Relaxed structures from a DFT study of these cases:
- MoO2Cl2 adsorbed on a full inhibitor layer of acetylacetone (enol) (bound by Hacac → C5H7O2* + ½ H2; 2.7 per nm²) on bare W(110)
- the reaction MoO2Cl2 → MoOCl2* + O* at a full inhibitor layer of acetylacetone (enol) (bound by Hacac → C5H7O2* + ½ H2; 2.7 per nm²) on bare W(110)
- the reaction MoO2Cl2 → MoO2Cl2* (between the inhibitors) at a full inhibitor layer of acetylacetone (enol) (bound by Hacac → C5H7O2* + ½ H2; 2.7 per nm²) on bare W(110)
- the reaction MoO2Cl2 → MoO2Cl* + Cl* at a full inhibitor layer of acetylacetone (enol) (bound by Hacac → C5H7O2* + ½ H2; 2.7 per nm²) on bare W(110)
- the reaction [C5H7O2]* + MoO2Cl2 → Cl* + [C5H7O2]MoO2Cl* at a full inhibitor layer of acetylacetone (enol) (bound by Hacac → C5H7O2* + ½ H2; 2.7 per nm²) on bare W(110)
- MoO2Cl2 adsorbed on a full inhibitor layer of acetylacetone (enol) (bound by Hacac → C5H7O2* + ½ H2; 2.7 per nm²), less one molecule per cell, on bare W(110)

They can include metastable forms and reference structures, such as a clean host or a free molecule. Learned potentials proposed many of the starting structures, and made any amorphous part.

A slab (C20Cl2H28MoO10W84), relaxed in r2SCAN+rVV10 with the first 42 atoms held:
145
Lattice="12.9382 0 0 -5.9863 11.47 0 0 0 27.5" pbc="T T F"
W 3.862 0.273 6
W 11.586 0.819 6
W 6.373 1.365 6
W 1.159 1.912 6
W 8.883 2.458 6
W 3.669 3.004 6
W -1.545 3.55 6
W 6.179 4.096 6
W 0.965 4.643 6
W 8.69 5.189 6
W 3.476 5.735 6
W -1.738 6.281 6
W 5.986 6.827 6
W 0.772 7.374 6
W 8.497 7.92 6
W 3.283 8.466 6
W -1.931 9.012 6
W 5.793 9.558 6
W 0.579 10.104 6
W -4.635 10.651 6
W 3.09 11.197 6
W 0 0 8.235
W 7.724 0.546 8.235
W 2.51 1.092 8.235
W 10.235 1.639 8.235
W 5.021 2.185 8.235
W -0.193 2.731 8.235
W 7.531 3.277 8.235
W 2.317 3.823 8.235
W 10.042 4.37 8.235
W 4.828 4.916 8.235
W -0.386 5.462 8.235
W 7.338 6.008 8.235
W 2.124 6.554 8.235
W -3.09 7.101 8.235
W 4.635 7.647 8.235
W -0.579 8.193 8.235
W 7.145 8.739 8.235
W 1.931 9.285 8.235
W -3.283 9.832 8.235
W 4.441 10.378 8.235
W -0.772 10.924 8.235
W 8.669 5.19 10.446
W 0.754 7.374 10.431
W -1.921 8.996 10.449
W 5.782 9.562 10.439
W 3.841 0.276 10.467
W 11.6 0.825 10.451
W 6.366 1.345 10.517
W 1.152 1.893 10.501
W 8.861 2.456 10.464
W 3.655 3.006 10.467
W -1.541 3.529 10.497
W 6.163 4.063 10.492
W 0.945 4.641 10.463
W 3.476 5.713 10.51
W -1.752 6.257 10.463
W 5.98 6.818 10.467
W 8.516 7.922 10.491
W 3.268 8.442 10.459
W 0.598 10.115 10.484
W -4.637 10.63 10.52
W 3.102 11.187 10.45
W 4.439 10.302 12.532
W 2.512 1.036 12.62
W 7.557 3.257 12.632
W -0.386 5.469 12.62
W 7.356 5.963 12.595
W 2.059 6.565 12.643
W -0.572 8.146 12.564
W 7.863 0.514 12.705
W 10.208 1.6 12.655
W -0.135 2.773 12.731
W 2.267 3.786 12.712
W 9.979 4.362 12.676
W 4.915 4.95 12.717
W -3.092 7.09 12.678
W 4.669 7.62 12.675
W 7.047 8.688 12.652
W 1.895 9.275 12.674
W -3.163 9.789 12.732
W -0.817 10.885 12.651
W 4.973 2.104 12.813
W 6.9 11.381 12.837
O 11.982 1.488 14.138
O 7.493 1.9 14.24
O 4.115 3.721 14.151
O -0.639 4.193 14.272
O 4.519 6.38 14.328
O -3.551 8.416 14.303
O 1.481 10.645 14.297
O -3.645 11.167 14.26
C 2.349 5.301 14.62
C 3.14 6.544 14.63
C 10.685 1.632 14.733
C 6.144 1.89 14.7
C 10.222 3.003 14.748
C -2.006 4.273 14.691
C 8.007 8.414 14.65
C 0.106 10.699 14.661
C 5.506 0.563 14.753
C 2.834 3.92 14.766
C 7.399 9.716 14.813
C -4.978 11.062 14.77
H 1.411 5.404 15.162
H 7.88 6.339 15.228
H 4.589 0.555 15.339
H 9.265 3.078 15.256
H -0.029 8.67 15.351
H 6.49 9.663 15.403
H 4.63 11.114 15.51
H -1.795 6.213 15.587
C 7.629 7.333 15.625
H 3.396 8.452 15.584
H 6.289 3.784 15.714
C -0.271 9.681 15.701
C 10.323 0.659 15.8
H 0.823 1.47 15.812
H 6.558 7.361 15.827
C 2.956 7.474 15.795
H 9.24 0.657 15.93
C 6.071 2.737 15.942
C -2.154 5.214 15.853
H -1.343 9.719 15.899
C 0.831 0.404 16.02
H 2.924 2.181 16.012
H 1.898 7.618 16.014
C 2.656 3.235 16.075
H 9.737 5.294 16.144
H 5.094 2.682 16.411
H 1.611 3.31 16.376
H 12.837 0.138 16.514
H 8.171 7.463 16.571
H 0.284 9.864 16.629
H 1.649 0.179 16.715
H 6.813 2.368 16.659
H -1.583 4.849 16.715
H 3.444 7.057 16.687
H 10.789 0.903 16.763
H 3.262 3.717 16.852
O 5.348 9.344 17.353
O 2.7 10.082 17.795
Mo 4.168 9.672 18.527
Cl 4.874 11.384 19.841
Cl 3.886 7.86 19.866

A slab (C20Cl2H28MoO10W84), relaxed in r2SCAN+rVV10 with the first 42 atoms held:
145
Lattice="12.9382 0 0 -5.9863 11.47 0 0 0 27.5" pbc="T T F"
W 3.862 0.273 6
W 11.586 0.819 6
W 6.373 1.365 6
W 1.159 1.912 6
W 8.883 2.458 6
W 3.669 3.004 6
W -1.545 3.55 6
W 6.179 4.096 6
W 0.965 4.643 6
W 8.69 5.189 6
W 3.476 5.735 6
W -1.738 6.281 6
W 5.986 6.827 6
W 0.772 7.374 6
W 8.497 7.92 6
W 3.283 8.466 6
W -1.931 9.012 6
W 5.793 9.558 6
W 0.579 10.104 6
W -4.635 10.651 6
W 3.09 11.197 6
W 0 0 8.235
W 7.724 0.546 8.235
W 2.51 1.092 8.235
W 10.235 1.639 8.235
W 5.021 2.185 8.235
W -0.193 2.731 8.235
W 7.531 3.277 8.235
W 2.317 3.823 8.235
W 10.042 4.37 8.235
W 4.828 4.916 8.235
W -0.386 5.462 8.235
W 7.338 6.008 8.235
W 2.124 6.554 8.235
W -3.09 7.101 8.235
W 4.635 7.647 8.235
W -0.579 8.193 8.235
W 7.145 8.739 8.235
W 1.931 9.285 8.235
W -3.283 9.832 8.235
W 4.441 10.378 8.235
W -0.772 10.924 8.235
W 8.669 5.189 10.446
W 0.754 7.374 10.431
W -1.921 8.996 10.449
W 5.781 9.562 10.439
W 3.84 0.277 10.465
W 11.599 0.826 10.451
W 6.367 1.346 10.517
W 1.152 1.894 10.501
W 8.861 2.455 10.465
W 3.655 3.007 10.468
W -1.542 3.529 10.497
W 6.163 4.063 10.492
W 0.945 4.642 10.464
W 3.476 5.714 10.51
W -1.752 6.257 10.463
W 5.98 6.819 10.467
W 8.516 7.922 10.491
W 3.268 8.442 10.458
W 0.599 10.115 10.483
W -4.638 10.631 10.519
W 3.102 11.187 10.451
W 4.438 10.3 12.533
W 2.514 1.036 12.62
W 7.557 3.256 12.632
W -0.386 5.468 12.622
W 7.357 5.964 12.594
W 2.061 6.567 12.642
W -0.572 8.146 12.563
W -0.814 10.888 12.644
W 7.862 0.512 12.709
W 10.208 1.599 12.658
W -0.134 2.774 12.732
W 2.268 3.787 12.714
W 9.979 4.361 12.677
W 4.916 4.951 12.718
W -3.093 7.09 12.679
W 4.669 7.619 12.677
W 7.048 8.691 12.651
W 1.894 9.276 12.675
W -3.161 9.79 12.727
W 4.974 2.104 12.812
W 6.902 11.381 12.835
O 11.984 1.487 14.139
O 4.114 3.723 14.15
O 7.489 1.899 14.241
O -0.637 4.194 14.275
O 4.527 6.382 14.332
O -3.546 8.422 14.302
O 1.477 10.64 14.308
O -3.623 11.171 14.262
C 2.353 5.309 14.619
C 3.147 6.551 14.629
C 8.01 8.423 14.644
C 10.688 1.63 14.736
C 6.14 1.887 14.703
C 10.223 3.002 14.746
C -2.005 4.273 14.691
C 0.097 10.696 14.654
C 5.501 0.561 14.753
C 2.836 3.926 14.768
C 7.405 9.733 14.791
C -4.959 11.074 14.762
H 1.416 5.412 15.162
H 4.581 0.553 15.333
H 9.266 3.077 15.254
H 7.893 6.359 15.253
H -0.047 8.66 15.324
H 6.498 9.686 15.384
H 4.634 11.116 15.528
H -1.795 6.211 15.592
C 7.633 7.357 15.635
H 3.409 8.455 15.594
H 6.283 3.781 15.718
C -0.311 9.667 15.671
C 10.33 0.663 15.81
H 0.841 1.479 15.807
H 6.561 7.38 15.828
C 2.962 7.478 15.798
H -1.389 9.695 15.828
H 9.247 0.667 15.941
C 6.067 2.733 15.945
C -2.155 5.212 15.855
C 0.847 0.412 16.014
H 2.93 2.194 16.023
H 1.902 7.625 16.01
C 2.661 3.249 16.081
H 9.736 5.291 16.144
H 5.092 2.675 16.417
H 1.617 3.324 16.385
H 12.852 0.144 16.504
H 8.168 7.505 16.582
H 0.2 9.842 16.626
H 1.663 0.184 16.709
H 6.813 2.366 16.661
H -1.585 4.845 16.718
H 3.441 7.055 16.691
H 10.798 0.91 16.771
H 3.269 3.736 16.853
O 5.452 9.391 17.311
Cl 2.449 10.167 18.312
Mo 4.561 9.448 18.755
Cl 4.398 7.363 19.641
O 5.298 10.499 19.845

A slab (C20Cl2H28MoO10W84), relaxed in r2SCAN+rVV10 with the first 42 atoms held:
145
Lattice="12.9382 0 0 -5.9863 11.47 0 0 0 27.5" pbc="T T F"
W 3.862 0.273 6
W 11.586 0.819 6
W 6.373 1.365 6
W 1.159 1.912 6
W 8.883 2.458 6
W 3.669 3.004 6
W -1.545 3.55 6
W 6.179 4.096 6
W 0.965 4.643 6
W 8.69 5.189 6
W 3.476 5.735 6
W -1.738 6.281 6
W 5.986 6.827 6
W 0.772 7.374 6
W 8.497 7.92 6
W 3.283 8.466 6
W -1.931 9.012 6
W 5.793 9.558 6
W 0.579 10.104 6
W -4.635 10.651 6
W 3.09 11.197 6
W 0 0 8.235
W 7.724 0.546 8.235
W 2.51 1.092 8.235
W 10.235 1.639 8.235
W 5.021 2.185 8.235
W -0.193 2.731 8.235
W 7.531 3.277 8.235
W 2.317 3.823 8.235
W 10.042 4.37 8.235
W 4.828 4.916 8.235
W -0.386 5.462 8.235
W 7.338 6.008 8.235
W 2.124 6.554 8.235
W -3.09 7.101 8.235
W 4.635 7.647 8.235
W -0.579 8.193 8.235
W 7.145 8.739 8.235
W 1.931 9.285 8.235
W -3.283 9.832 8.235
W 4.441 10.378 8.235
W -0.772 10.924 8.235
W 8.671 5.189 10.446
W 0.767 7.366 10.429
W -1.946 9 10.443
W 5.788 9.554 10.446
W 3.111 11.185 10.435
W 3.854 0.267 10.487
W 11.609 0.825 10.453
W 6.367 1.34 10.502
W 1.152 1.904 10.499
W 8.862 2.458 10.45
W 3.645 3.007 10.474
W -1.535 3.539 10.512
W 6.16 4.059 10.475
W 0.944 4.651 10.478
W 3.471 5.706 10.515
W -1.751 6.267 10.489
W 5.974 6.818 10.464
W 8.502 7.92 10.481
W 3.274 8.437 10.452
W 0.589 10.115 10.492
W -4.64 10.631 10.511
W 4.454 10.289 12.538
W 2.493 1.064 12.598
W 10.201 1.574 12.628
W 7.53 3.244 12.635
W 7.364 5.941 12.569
W -0.567 8.211 12.585
W 7.826 0.527 12.658
W 2.236 3.837 12.748
W 9.935 4.299 12.694
W 4.903 4.888 12.67
W -0.459 5.428 12.72
W 2.024 6.574 12.71
W -3.105 7.026 12.708
W 4.661 7.599 12.679
W 7.053 8.67 12.659
W 1.971 9.323 12.664
W -3.198 9.796 12.737
W -0.848 10.876 12.702
W 4.963 2.09 12.79
W -0.142 2.81 12.774
W 6.913 11.364 12.844
O 1.046 8.035 13.939
O -1.381 7.005 13.994
O 12.004 1.459 14.122
O 4.101 3.693 14.148
O 7.509 1.891 14.249
O -3.701 8.401 14.208
O 1.452 10.701 14.211
O -3.797 11.164 14.204
O 4.749 6.282 14.296
O -0.723 4.146 14.363
C 5.443 0.611 14.632
C 3.41 6.547 14.618
C 10.697 1.531 14.696
C 6.162 1.912 14.685
C 10.163 2.873 14.691
C -2.116 4.178 14.723
C 2.486 5.394 14.669
C 7.906 8.391 14.685
C 2.858 3.98 14.793
C -5.066 11.024 14.827
C 7.334 9.684 14.899
C 0.182 10.741 14.917
H 9.199 2.891 15.189
H 7.843 6.297 15.177
Mo -0.68 8.748 15.151
H 4.557 0.617 15.27
H 1.603 5.605 15.272
H 3.955 8.418 15.511
H 6.418 9.634 15.478
H 4.676 11.012 15.481
C 7.606 7.27 15.634
H 6.308 3.79 15.73
C 10.354 0.553 15.767
H 0.782 1.469 15.802
C 3.354 7.535 15.754
H 9.269 0.547 15.874
C 6.078 2.74 15.937
H -2.179 6.03 15.854
H 6.549 7.266 15.895
C 0.803 0.411 16.05
H 2.854 2.215 15.998
C -2.399 4.975 15.966
H 2.337 7.844 15.969
C 2.629 3.278 16.085
H 9.484 4.86 16.222
H 5.094 2.684 16.391
H 1.583 3.393 16.37
C 0.468 10.549 16.407
H 8.217 7.368 16.539
H 12.834 0.166 16.597
Cl -2.418 9.475 16.575
H 1.529 10.75 16.566
H 1.656 0.202 16.704
H 10.8 0.809 16.735
H 6.812 2.362 16.66
H 3.768 7.066 16.654
H -1.8 4.591 16.8
Cl 0.068 7.143 16.757
H 0.347 9.515 16.806
H 3.242 3.714 16.883
H -0.169 11.175 17.029

A slab (C20Cl2H28MoO10W84, net moment 1.9 μB), relaxed in r2SCAN+rVV10 with the first 42 atoms held:
145
Lattice="12.9382 0 0 -5.9863 11.47 0 0 0 27.5" pbc="T T F"
W 3.862 0.273 6
W 11.586 0.819 6
W 6.373 1.365 6
W 1.159 1.912 6
W 8.883 2.458 6
W 3.669 3.004 6
W -1.545 3.55 6
W 6.179 4.096 6
W 0.965 4.643 6
W 8.69 5.189 6
W 3.476 5.735 6
W -1.738 6.281 6
W 5.986 6.827 6
W 0.772 7.374 6
W 8.497 7.92 6
W 3.283 8.466 6
W -1.931 9.012 6
W 5.793 9.558 6
W 0.579 10.104 6
W -4.635 10.651 6
W 3.09 11.197 6
W 0 0 8.235
W 7.724 0.546 8.235
W 2.51 1.092 8.235
W 10.235 1.639 8.235
W 5.021 2.185 8.235
W -0.193 2.731 8.235
W 7.531 3.277 8.235
W 2.317 3.823 8.235
W 10.042 4.37 8.235
W 4.828 4.916 8.235
W -0.386 5.462 8.235
W 7.338 6.008 8.235
W 2.124 6.554 8.235
W -3.09 7.101 8.235
W 4.635 7.647 8.235
W -0.579 8.193 8.235
W 7.145 8.739 8.235
W 1.931 9.285 8.235
W -3.283 9.832 8.235
W 4.441 10.378 8.235
W -0.772 10.924 8.235
W 8.671 5.191 10.448
W 0.767 7.366 10.427
W -1.944 9 10.438
W 5.787 9.554 10.444
W 3.11 11.187 10.434
W 3.856 0.267 10.486
W 11.608 0.825 10.451
W 6.367 1.339 10.505
W 1.153 1.902 10.5
W 8.862 2.46 10.453
W 3.645 3.007 10.474
W -1.534 3.54 10.513
W 6.161 4.059 10.475
W 0.944 4.65 10.48
W 3.47 5.704 10.515
W -1.751 6.266 10.488
W 5.975 6.818 10.464
W 8.501 7.92 10.481
W 3.273 8.437 10.451
W 0.587 10.115 10.492
W -4.641 10.63 10.513
W 4.45 10.286 12.538
W 2.5 1.062 12.6
W 10.202 1.569 12.63
W 7.529 3.246 12.641
W 7.366 5.941 12.571
W -0.573 8.196 12.567
W 7.828 0.529 12.655
W 2.237 3.829 12.749
W 9.937 4.303 12.697
W 4.904 4.892 12.671
W -0.459 5.421 12.725
W 2.03 6.568 12.712
W -3.096 7.035 12.715
W 4.665 7.602 12.673
W 7.05 8.675 12.661
W 1.965 9.319 12.658
W -3.197 9.799 12.72
W -0.84 10.865 12.711
W 4.97 2.09 12.788
W -0.143 2.809 12.773
W 6.91 11.365 12.836
O 1.044 8.033 13.937
O -1.358 7.013 14.017
O 12.001 1.456 14.121
O 4.107 3.696 14.147
O -3.692 8.416 14.206
O 1.431 10.7 14.204
O -3.753 11.168 14.204
O 7.522 1.887 14.254
O 4.738 6.289 14.295
O -0.72 4.144 14.369
C 5.447 0.626 14.645
C 3.396 6.541 14.619
C 10.695 1.53 14.697
C 6.172 1.928 14.678
C 10.164 2.874 14.692
C -2.113 4.175 14.726
C 2.48 5.384 14.67
C 7.91 8.411 14.676
C 2.861 3.972 14.794
C -5.035 11.05 14.807
C 7.344 9.717 14.871
C 0.188 10.772 14.933
H 9.2 2.892 15.189
H 7.851 6.331 15.215
Mo -0.63 8.7 15.192
H 4.559 0.638 15.28
H 1.597 5.59 15.276
H 3.886 8.437 15.497
H 6.429 9.677 15.455
H 4.669 11.012 15.486
H 6.329 3.811 15.716
C 7.61 7.312 15.65
C 10.357 0.556 15.772
H 0.821 1.495 15.778
C 3.337 7.526 15.757
H 9.272 0.558 15.888
C 6.093 2.763 15.926
H -2.179 6.027 15.859
H 6.551 7.311 15.906
C 0.829 0.438 16.028
H 2.884 2.221 16.023
C -2.404 4.973 15.967
H 2.314 7.782 16.016
C 2.651 3.283 16.096
H 9.476 4.862 16.212
H 5.109 2.715 16.382
H 1.607 3.394 16.391
C 0.508 10.57 16.416
H -0.086 0.204 16.566
H 3.807 7.073 16.637
H 8.216 7.432 16.556
Cl -2.38 9.483 16.578
H 1.553 10.845 16.563
H 1.673 0.221 16.691
H 10.811 0.811 16.736
H 6.824 2.383 16.651
H -1.814 4.587 16.807
Cl 0.051 7.092 16.844
H 0.466 9.519 16.796
H 3.267 3.736 16.881
H -0.161 11.135 17.059

A slab (C20Cl2H28MoO10W84), relaxed in r2SCAN+rVV10 with the first 42 atoms held:
145
Lattice="12.9382 0 0 -5.9863 11.47 0 0 0 27.5" pbc="T T F"
W 3.862 0.273 6
W 11.586 0.819 6
W 6.373 1.365 6
W 1.159 1.912 6
W 8.883 2.458 6
W 3.669 3.004 6
W -1.545 3.55 6
W 6.179 4.096 6
W 0.965 4.643 6
W 8.69 5.189 6
W 3.476 5.735 6
W -1.738 6.281 6
W 5.986 6.827 6
W 0.772 7.374 6
W 8.497 7.92 6
W 3.283 8.466 6
W -1.931 9.012 6
W 5.793 9.558 6
W 0.579 10.104 6
W -4.635 10.651 6
W 3.09 11.197 6
W 0 0 8.235
W 7.724 0.546 8.235
W 2.51 1.092 8.235
W 10.235 1.639 8.235
W 5.021 2.185 8.235
W -0.193 2.731 8.235
W 7.531 3.277 8.235
W 2.317 3.823 8.235
W 10.042 4.37 8.235
W 4.828 4.916 8.235
W -0.386 5.462 8.235
W 7.338 6.008 8.235
W 2.124 6.554 8.235
W -3.09 7.101 8.235
W 4.635 7.647 8.235
W -0.579 8.193 8.235
W 7.145 8.739 8.235
W 1.931 9.285 8.235
W -3.283 9.832 8.235
W 4.441 10.378 8.235
W -0.772 10.924 8.235
W 11.594 0.837 10.447
W 8.866 2.469 10.439
W 6.164 4.079 10.444
W 5.769 9.569 10.444
W 3.847 0.274 10.476
W 6.382 1.343 10.491
W 1.158 1.895 10.479
W 3.65 3.006 10.472
W -1.534 3.541 10.493
W 0.953 4.651 10.473
W 8.67 5.196 10.461
W 3.471 5.717 10.502
W -1.752 6.261 10.468
W 5.969 6.832 10.452
W 0.748 7.369 10.479
W 8.49 7.935 10.484
W 3.261 8.441 10.468
W -1.928 8.998 10.464
W 0.589 10.098 10.51
W -4.627 10.632 10.505
W 3.105 11.186 10.451
W 4.405 10.281 12.546
W 7.851 0.537 12.648
W 2.503 1.021 12.641
W 4.933 4.932 12.635
W 7.366 5.917 12.599
W -0.605 8.075 12.623
W 10.224 1.645 12.65
W 5.004 2.158 12.708
W -0.108 2.742 12.708
W 7.502 3.191 12.651
W 2.278 3.763 12.721
W 9.975 4.332 12.673
W -0.437 5.382 12.704
W 2.125 6.538 12.749
W -3.063 7.121 12.713
W 4.668 7.627 12.685
W 7.046 8.735 12.651
W 1.952 9.317 12.73
W -3.152 9.784 12.734
W -0.81 10.906 12.703
W 6.926 11.416 12.755
O 8.904 5.767 13.975
O 12.004 1.429 14.109
O 4.223 3.67 14.101
O 1.173 10.769 14.166
O 7.704 1.9 14.277
O -0.283 4.082 14.338
O 4.784 6.271 14.294
O -3.661 8.507 14.346
O -3.439 11.213 14.309
Cl 0.975 7.96 14.487
C 5.465 0.922 14.622
C 6.363 2.102 14.624
C 2.538 5.261 14.631
C 7.884 8.595 14.642
C 7.373 9.992 14.616
C 10.69 1.619 14.698
C 10.408 3.082 14.68
C 3.443 6.432 14.677
C -0.124 10.975 14.748
C -4.801 11.245 14.666
C 2.959 3.853 14.753
Mo -2.315 5.967 15.147
H 4.576 1.091 15.223
H 9.484 3.24 15.239
C -1.424 4.017 15.223
H 1.651 5.408 15.245
H 6.477 10.063 15.225
H 6.672 4.03 15.559
H 4.573 11.148 15.587
H 1.124 1.658 15.666
H 7.52 6.719 15.661
H 3.694 8.309 15.734
C 10.341 0.722 15.836
C 6.321 3.026 15.815
C 7.421 7.789 15.819
C 0.99 0.606 15.895
O -1.176 6.932 15.934
C 3.424 7.268 15.938
H 9.266 0.797 16.004
H 6.367 8.004 15.998
H -0.445 9.222 16.01
C 2.88 3.272 16.127
C -0.416 10.306 16.056
H 3.17 2.223 16.158
H 5.332 3.103 16.246
H -0.001 0.465 16.318
H 2.465 7.245 16.45
H -1.404 10.636 16.382
H 1.859 3.358 16.494
H 1.73 0.304 16.645
H 7.002 2.624 16.574
H -0.375 2.694 16.572
C -0.914 3.643 16.604
H 4.179 6.846 16.61
H 7.996 8.053 16.714
H 10.853 0.988 16.767
H 3.52 3.839 16.812
H 0.315 10.617 16.812
Cl 9.226 5.265 16.944
H -0.242 4.419 16.978
H -1.743 3.557 17.303

A slab (C20Cl2H28MoO10W84), relaxed in r2SCAN+rVV10 with the first 42 atoms held:
145
Lattice="12.9382 0 0 -5.9863 11.47 0 0 0 27.5" pbc="T T F"
W 3.862 0.273 6
W 11.586 0.819 6
W 6.373 1.365 6
W 1.159 1.912 6
W 8.883 2.458 6
W 3.669 3.004 6
W -1.545 3.55 6
W 6.179 4.096 6
W 0.965 4.643 6
W 8.69 5.189 6
W 3.476 5.735 6
W -1.738 6.281 6
W 5.986 6.827 6
W 0.772 7.374 6
W 8.497 7.92 6
W 3.283 8.466 6
W -1.931 9.012 6
W 5.793 9.558 6
W 0.579 10.104 6
W -4.635 10.651 6
W 3.09 11.197 6
W 0 0 8.235
W 7.724 0.546 8.235
W 2.51 1.092 8.235
W 10.235 1.639 8.235
W 5.021 2.185 8.235
W -0.193 2.731 8.235
W 7.531 3.277 8.235
W 2.317 3.823 8.235
W 10.042 4.37 8.235
W 4.828 4.916 8.235
W -0.386 5.462 8.235
W 7.338 6.008 8.235
W 2.124 6.554 8.235
W -3.09 7.101 8.235
W 4.635 7.647 8.235
W -0.579 8.193 8.235
W 7.145 8.739 8.235
W 1.931 9.285 8.235
W -3.283 9.832 8.235
W 4.441 10.378 8.235
W -0.772 10.924 8.235
W 8.669 5.183 10.446
W 0.764 7.368 10.434
W -1.948 9.007 10.446
W 3.106 11.185 10.448
W 3.851 0.268 10.479
W 11.613 0.819 10.457
W 6.371 1.353 10.497
W 1.157 1.9 10.487
W 8.861 2.455 10.459
W 3.652 3.013 10.471
W -1.532 3.535 10.504
W 6.161 4.068 10.474
W 0.957 4.652 10.457
W 3.471 5.716 10.519
W -1.754 6.259 10.48
W 5.976 6.82 10.462
W 8.501 7.92 10.484
W 3.269 8.442 10.468
W 5.786 9.559 10.452
W 0.592 10.11 10.495
W -4.632 10.628 10.508
W 4.448 10.285 12.546
W 2.486 1.069 12.581
W 10.223 1.565 12.628
W 7.365 5.942 12.584
W -0.595 8.216 12.615
W 7.848 0.526 12.692
W -0.129 2.795 12.745
W 7.524 3.256 12.651
W 2.243 3.839 12.724
W 9.938 4.275 12.695
W 4.891 4.914 12.671
W -0.427 5.415 12.688
W 2.021 6.588 12.727
W -3.095 7.002 12.697
W 4.667 7.61 12.682
W 7.065 8.638 12.654
W 1.939 9.35 12.703
W -0.865 10.964 12.658
W 4.965 2.126 12.78
W -3.171 9.772 12.792
W 6.937 11.347 12.853
O -1.378 6.813 13.858
O 0.988 8.09 13.972
O 12.037 1.461 14.102
O 4.09 3.694 14.14
O -3.971 11.149 14.143
O 7.612 1.964 14.268
O -0.682 4.129 14.322
O 4.688 6.297 14.306
O -3.62 8.346 14.283
O 1.65 10.768 14.324
C 5.582 0.699 14.632
C 3.341 6.525 14.647
C 10.742 1.526 14.698
C 6.26 2.034 14.654
C 10.21 2.869 14.703
C -2.066 4.171 14.716
C 2.453 5.354 14.708
C 7.972 8.296 14.701
C 2.838 3.944 14.78
Mo -0.737 9.169 14.932
C 7.334 9.542 14.943
C -5.173 10.918 14.866
H 7.913 6.172 15.101
C 0.45 10.933 15.134
H 9.255 2.892 15.215
H 4.7 0.72 15.273
H 1.554 5.543 15.294
H 3.788 8.434 15.517
H 6.409 9.434 15.501
H 4.794 11.007 15.459
H 6.27 3.975 15.608
C 7.653 7.127 15.588
H 9.337 0.46 15.841
C 10.419 0.528 15.753
H 6.591 7.106 15.83
C 3.269 7.508 15.784
H 0.566 1.348 15.867
H 2.813 2.099 15.853
C 6.129 2.922 15.865
H -1.938 5.998 15.875
C 2.581 3.153 16.013
C -2.262 4.966 15.979
H 2.241 7.743 16.046
C 0.701 0.295 16.099
H 5.157 2.807 16.337
H 1.526 3.241 16.274
H 9.622 4.947 16.259
Cl -2.334 10.063 16.38
H 8.245 7.186 16.51
H 6.896 2.642 16.595
C 0.913 11.132 16.571
H 1.609 0.17 16.693
H 7.485 0.581 16.661
H 10.838 0.791 16.73
H 3.761 7.069 16.66
H 6.814 11.428 16.702
H -1.687 4.509 16.794
Cl -0.054 7.803 16.784
H 3.167 3.529 16.859
H 1.532 10.289 16.881
H 0.057 11.193 17.241
